Relaxed surfaces of Rh4Al13 (C2/m)

Miller indices refer to the conventional cell with roughly a = 15.2 Å, b = 8.2 Å, c = 12.4 Å, beta = 107.8°. A slab's termination, or an adsorbate's site, needn't be the most stable one. Unless it was free, the lattice is the bulk crystal's, which may come from another functional.

A (010) slab with NH added as an adsorbate (Al78HNRh24), relaxed in RPBE with the first 64 atoms held:
104
Lattice="12.8667 0 0 4.8502 14.976 0 0 0 23.3354" pbc="T T F"
Rh 10.858 2.826 6.177
Rh 6.859 12.15 6.177
Al 8.858 7.488 6.37
Al 10.817 0.339 6.483
Al 13.184 2.002 6.47
Al 4.533 12.974 6.47
Al 6.9 14.637 6.483
Al 9.392 4.805 6.605
Al 8.324 10.172 6.605
Al 8.534 2.102 6.657
Al 9.183 12.874 6.657
Al 12.199 4.808 6.751
Al 5.518 10.168 6.751
Al 4.407 0.249 8.065
Al 13.31 14.727 8.065
Rh 2.173 1.559 8.235
Al 4.428 2.88 8.198
Al 5.642 6.332 8.227
Al 12.075 8.644 8.227
Al 13.289 12.096 8.198
Rh 15.544 13.417 8.235
Rh 6.678 1.557 8.317
Al 7.141 3.937 8.284
Al 1.632 3.984 8.257
Al 3.063 6.378 8.312
Al 14.654 8.598 8.312
Al 10.576 11.039 8.284
Al 16.085 10.992 8.257
Rh 11.039 13.419 8.317
Al 0 0 8.384
Rh 13.389 6.268 8.43
Rh 4.328 8.708 8.43
Al 11.007 2.483 8.474
Rh 8.135 6.154 8.465
Al 10.739 6.439 8.5
Al 6.978 8.537 8.5
Rh 9.582 8.822 8.465
Al 6.71 12.493 8.474
Rh 4.391 4.804 9.935
Rh 13.326 10.172 9.935
Al 8.5 1.97 10.096
Al 13.299 2.056 10.148
Al 4.417 12.92 10.148
Al 9.217 13.006 10.096
Al 10.686 0.113 10.184
Al 9.408 4.722 10.228
Al 12.254 4.83 10.235
Al 5.463 10.146 10.235
Al 8.309 10.254 10.228
Al 7.031 14.863 10.184
Al 6.433 0 10.29
Al 8.858 7.488 10.546
Al 3.038 2.658 10.6
Al 5.884 2.766 10.607
Al 11.833 12.21 10.607
Al 14.679 12.318 10.6
Al 1.992 5.432 10.687
Al 6.791 5.518 10.739
Al 4.606 7.375 10.651
Al 13.111 7.601 10.651
Al 10.925 9.458 10.739
Al 15.725 9.544 10.687
Rh 10.901 2.684 10.9
Rh 6.816 12.292 10.9
Al 4.531 1.037 12.292
Rh 1.902 1.212 12.411
Rh 7.14 1.35 12.419
Al 4.27 5.002 12.358
Al 13.451 9.954 12.36
Rh 10.589 13.643 12.359
Rh 15.801 13.757 12.412
Al 13.135 13.904 12.384
Al 12.223 1.114 12.532
Rh 8.613 5.937 12.516
Al 15.288 7.489 12.455
Rh 9.111 9.059 12.514
Al 4.073 11.467 12.535
Al 5.491 13.873 12.523
Al 9.642 1.146 12.61
Al 13.658 3.503 12.561
Al 8.16 3.56 12.568
Al 10.863 4.605 12.639
Rh 13.114 5.93 12.595
Rh 4.604 9.04 12.594
Al 6.859 10.375 12.638
Al 9.586 11.439 12.58
Al 8.084 13.797 12.638
Al 10.885 7.24 12.772
Al 6.838 7.747 12.766
Al 14.654 12.239 14.044
Al 3.085 2.695 14.077
Al 5.879 2.772 14.158
Al 6.751 5.413 14.184
Al 10.977 9.585 14.177
Al 6.283 0.051 14.432
Al 2.085 5.489 14.369
Al 4.478 7.168 14.365
Al 13.226 7.821 14.356
Al 15.62 9.472 14.378
Al 11.773 12.339 14.481
Rh 4.409 4.696 14.658
Rh 13.292 10.315 14.656
N 11.441 13.742 15.655
H 11.587 13.766 16.661

A (010) slab with NH added as an adsorbate (Al78HNRh24), relaxed in RPBE with the first 64 atoms held:
104
Lattice="12.8667 0 0 4.8502 14.976 0 0 0 23.3354" pbc="T T F"
Rh 10.858 2.826 6.177
Rh 6.859 12.15 6.177
Al 8.858 7.488 6.37
Al 10.817 0.339 6.483
Al 13.184 2.002 6.47
Al 4.533 12.974 6.47
Al 6.9 14.637 6.483
Al 9.392 4.805 6.605
Al 8.324 10.172 6.605
Al 8.534 2.102 6.657
Al 9.183 12.874 6.657
Al 12.199 4.808 6.751
Al 5.518 10.168 6.751
Al 4.407 0.249 8.065
Al 13.31 14.727 8.065
Rh 2.173 1.559 8.235
Al 4.428 2.88 8.198
Al 5.642 6.332 8.227
Al 12.075 8.644 8.227
Al 13.289 12.096 8.198
Rh 15.544 13.417 8.235
Rh 6.678 1.557 8.317
Al 7.141 3.937 8.284
Al 1.632 3.984 8.257
Al 3.063 6.378 8.312
Al 14.654 8.598 8.312
Al 10.576 11.039 8.284
Al 16.085 10.992 8.257
Rh 11.039 13.419 8.317
Al 0 0 8.384
Rh 13.389 6.268 8.43
Rh 4.328 8.708 8.43
Al 11.007 2.483 8.474
Rh 8.135 6.154 8.465
Al 10.739 6.439 8.5
Al 6.978 8.537 8.5
Rh 9.582 8.822 8.465
Al 6.71 12.493 8.474
Rh 4.391 4.804 9.935
Rh 13.326 10.172 9.935
Al 8.5 1.97 10.096
Al 13.299 2.056 10.148
Al 4.417 12.92 10.148
Al 9.217 13.006 10.096
Al 10.686 0.113 10.184
Al 9.408 4.722 10.228
Al 12.254 4.83 10.235
Al 5.463 10.146 10.235
Al 8.309 10.254 10.228
Al 7.031 14.863 10.184
Al 6.433 0 10.29
Al 8.858 7.488 10.546
Al 3.038 2.658 10.6
Al 5.884 2.766 10.607
Al 11.833 12.21 10.607
Al 14.679 12.318 10.6
Al 1.992 5.432 10.687
Al 6.791 5.518 10.739
Al 4.606 7.375 10.651
Al 13.111 7.601 10.651
Al 10.925 9.458 10.739
Al 15.725 9.544 10.687
Rh 10.901 2.684 10.9
Rh 6.816 12.292 10.9
Al 4.491 0.893 12.31
Rh 10.595 13.602 12.334
Al 13.165 13.929 12.332
Rh 1.888 1.23 12.408
Rh 7.138 1.333 12.359
Al 4.265 4.99 12.352
Al 13.448 9.961 12.359
Rh 15.805 13.774 12.4
Al 5.491 13.918 12.428
Al 8.143 3.55 12.536
Rh 8.616 5.932 12.515
Al 2.447 7.494 12.45
Rh 9.192 8.991 12.488
Al 4.137 11.506 12.522
Al 12.218 1.138 12.555
Al 9.638 1.157 12.603
Al 13.679 3.511 12.58
Al 10.871 4.594 12.637
Rh 13.139 5.933 12.602
Rh 4.63 9.069 12.605
Al 6.887 7.86 12.726
Al 10.919 7.211 12.779
Al 6.931 10.582 12.855
Al 9.569 11.389 12.884
Al 8.033 13.567 12.868
N 7.895 11.924 13.893
Al 3.109 2.666 14.065
Al 6.761 5.417 14.139
Al 14.679 12.29 14.069
Al 5.893 2.658 14.193
Al 11.042 9.552 14.194
Al 11.861 12.26 14.221
Al 4.508 7.153 14.325
Al 2.132 5.493 14.373
Al 13.285 7.817 14.377
Al 15.686 9.512 14.365
Al 11.238 14.948 14.436
Rh 4.462 4.652 14.642
Rh 13.373 10.305 14.66
H 8.122 11.813 14.889

A (010) slab with NH2 added as an adsorbate (Al78H2NRh24), relaxed in RPBE with the first 64 atoms held:
105
Lattice="12.8667 0 0 4.8502 14.976 0 0 0 23.3354" pbc="T T F"
Rh 10.858 2.826 6.177
Rh 6.859 12.15 6.177
Al 8.858 7.488 6.37
Al 10.817 0.339 6.483
Al 13.184 2.002 6.47
Al 4.533 12.974 6.47
Al 6.9 14.637 6.483
Al 9.392 4.805 6.605
Al 8.324 10.172 6.605
Al 8.534 2.102 6.657
Al 9.183 12.874 6.657
Al 12.199 4.808 6.751
Al 5.518 10.168 6.751
Al 4.407 0.249 8.065
Al 13.31 14.727 8.065
Rh 2.173 1.559 8.235
Al 4.428 2.88 8.198
Al 5.642 6.332 8.227
Al 12.075 8.644 8.227
Al 13.289 12.096 8.198
Rh 15.544 13.417 8.235
Rh 6.678 1.557 8.317
Al 7.141 3.937 8.284
Al 1.632 3.984 8.257
Al 3.063 6.378 8.312
Al 14.654 8.598 8.312
Al 10.576 11.039 8.284
Al 16.085 10.992 8.257
Rh 11.039 13.419 8.317
Al 0 0 8.384
Rh 13.389 6.268 8.43
Rh 4.328 8.708 8.43
Al 11.007 2.483 8.474
Rh 8.135 6.154 8.465
Al 10.739 6.439 8.5
Al 6.978 8.537 8.5
Rh 9.582 8.822 8.465
Al 6.71 12.493 8.474
Rh 4.391 4.804 9.935
Rh 13.326 10.172 9.935
Al 8.5 1.97 10.096
Al 13.299 2.056 10.148
Al 4.417 12.92 10.148
Al 9.217 13.006 10.096
Al 10.686 0.113 10.184
Al 9.408 4.722 10.228
Al 12.254 4.83 10.235
Al 5.463 10.146 10.235
Al 8.309 10.254 10.228
Al 7.031 14.863 10.184
Al 6.433 0 10.29
Al 8.858 7.488 10.546
Al 3.038 2.658 10.6
Al 5.884 2.766 10.607
Al 11.833 12.21 10.607
Al 14.679 12.318 10.6
Al 1.992 5.432 10.687
Al 6.791 5.518 10.739
Al 4.606 7.375 10.651
Al 13.111 7.601 10.651
Al 10.925 9.458 10.739
Al 15.725 9.544 10.687
Rh 10.901 2.684 10.9
Rh 6.816 12.292 10.9
Al 4.553 1.05 12.341
Al 13.166 13.926 12.342
Rh 1.904 1.213 12.407
Rh 7.156 1.338 12.364
Al 4.275 5.004 12.36
Al 13.426 9.959 12.361
Rh 10.563 13.639 12.367
Rh 15.815 13.747 12.408
Al 12.231 1.104 12.522
Rh 8.597 5.939 12.519
Al 2.455 7.515 12.533
Rh 9.103 9.043 12.514
Al 5.485 13.851 12.528
Al 9.652 1.155 12.61
Al 13.659 3.508 12.566
Al 8.15 3.555 12.564
Al 10.864 4.615 12.633
Rh 13.122 5.937 12.584
Rh 4.597 9.028 12.563
Al 6.836 10.367 12.634
Al 4.056 11.445 12.613
Al 9.567 11.422 12.561
Al 8.067 13.819 12.61
Al 10.893 7.245 12.761
Al 6.816 7.747 12.815
Al 3.084 2.685 14.083
Al 14.635 12.278 14.09
Al 5.893 2.687 14.227
Al 6.743 5.383 14.192
Al 10.964 9.591 14.183
Al 11.824 12.283 14.226
Al 2.087 5.466 14.372
Al 13.233 7.821 14.375
Al 4.516 7.21 14.503
Al 15.679 9.486 14.525
Al 11.284 14.974 14.462
Rh 4.422 4.676 14.653
Rh 13.3 10.307 14.654
N 3.978 8.569 15.876
H 4.77 9.157 16.157
H 3.533 8.23 16.735

A (010) slab with NH2 added as an adsorbate (Al78H2NRh24), relaxed in RPBE with the first 64 atoms held:
105
Lattice="12.8667 0 0 4.8502 14.976 0 0 0 23.3354" pbc="T T F"
Rh 10.858 2.826 6.177
Rh 6.859 12.15 6.177
Al 8.858 7.488 6.37
Al 10.817 0.339 6.483
Al 13.184 2.002 6.47
Al 4.533 12.974 6.47
Al 6.9 14.637 6.483
Al 9.392 4.805 6.605
Al 8.324 10.172 6.605
Al 8.534 2.102 6.657
Al 9.183 12.874 6.657
Al 12.199 4.808 6.751
Al 5.518 10.168 6.751
Al 4.407 0.249 8.065
Al 13.31 14.727 8.065
Rh 2.173 1.559 8.235
Al 4.428 2.88 8.198
Al 5.642 6.332 8.227
Al 12.075 8.644 8.227
Al 13.289 12.096 8.198
Rh 15.544 13.417 8.235
Rh 6.678 1.557 8.317
Al 7.141 3.937 8.284
Al 1.632 3.984 8.257
Al 3.063 6.378 8.312
Al 14.654 8.598 8.312
Al 10.576 11.039 8.284
Al 16.085 10.992 8.257
Rh 11.039 13.419 8.317
Al 0 0 8.384
Rh 13.389 6.268 8.43
Rh 4.328 8.708 8.43
Al 11.007 2.483 8.474
Rh 8.135 6.154 8.465
Al 10.739 6.439 8.5
Al 6.978 8.537 8.5
Rh 9.582 8.822 8.465
Al 6.71 12.493 8.474
Rh 4.391 4.804 9.935
Rh 13.326 10.172 9.935
Al 8.5 1.97 10.096
Al 13.299 2.056 10.148
Al 4.417 12.92 10.148
Al 9.217 13.006 10.096
Al 10.686 0.113 10.184
Al 9.408 4.722 10.228
Al 12.254 4.83 10.235
Al 5.463 10.146 10.235
Al 8.309 10.254 10.228
Al 7.031 14.863 10.184
Al 6.433 0 10.29
Al 8.858 7.488 10.546
Al 3.038 2.658 10.6
Al 5.884 2.766 10.607
Al 11.833 12.21 10.607
Al 14.679 12.318 10.6
Al 1.992 5.432 10.687
Al 6.791 5.518 10.739
Al 4.606 7.375 10.651
Al 13.111 7.601 10.651
Al 10.925 9.458 10.739
Al 15.725 9.544 10.687
Rh 10.901 2.684 10.9
Rh 6.816 12.292 10.9
Al 4.536 1.044 12.323
Al 13.182 13.933 12.323
Rh 1.903 1.211 12.407
Rh 7.144 1.351 12.433
Al 4.259 5.034 12.352
Al 13.458 9.942 12.352
Rh 10.573 13.625 12.432
Rh 15.814 13.765 12.406
Al 12.229 1.113 12.528
Rh 8.62 5.935 12.512
Al 2.425 7.488 12.455
Rh 9.097 9.041 12.511
Al 5.488 13.864 12.529
Al 9.652 1.164 12.635
Al 13.667 3.505 12.555
Al 8.187 3.56 12.554
Al 10.868 4.603 12.642
Rh 13.114 5.928 12.594
Rh 4.604 9.048 12.593
Al 6.849 10.373 12.642
Al 9.53 11.416 12.554
Al 4.053 11.471 12.554
Al 8.066 13.812 12.634
Al 10.884 7.231 12.751
Al 6.833 7.744 12.751
Al 5.864 2.836 14.031
Al 11.854 12.139 14.031
Al 3.081 2.716 14.064
Al 14.637 12.26 14.063
Al 6.762 5.437 14.184
Al 10.956 9.539 14.183
Al 6.431 -0.001 14.415
Al 2.083 5.486 14.375
Al 4.487 7.179 14.365
Al 13.231 7.797 14.365
Al 15.635 9.49 14.374
Rh 4.414 4.711 14.65
Rh 13.304 10.264 14.65
N 11.271 14.972 16.215
H 6.713 0.768 16.806
H 10.978 14.189 16.793
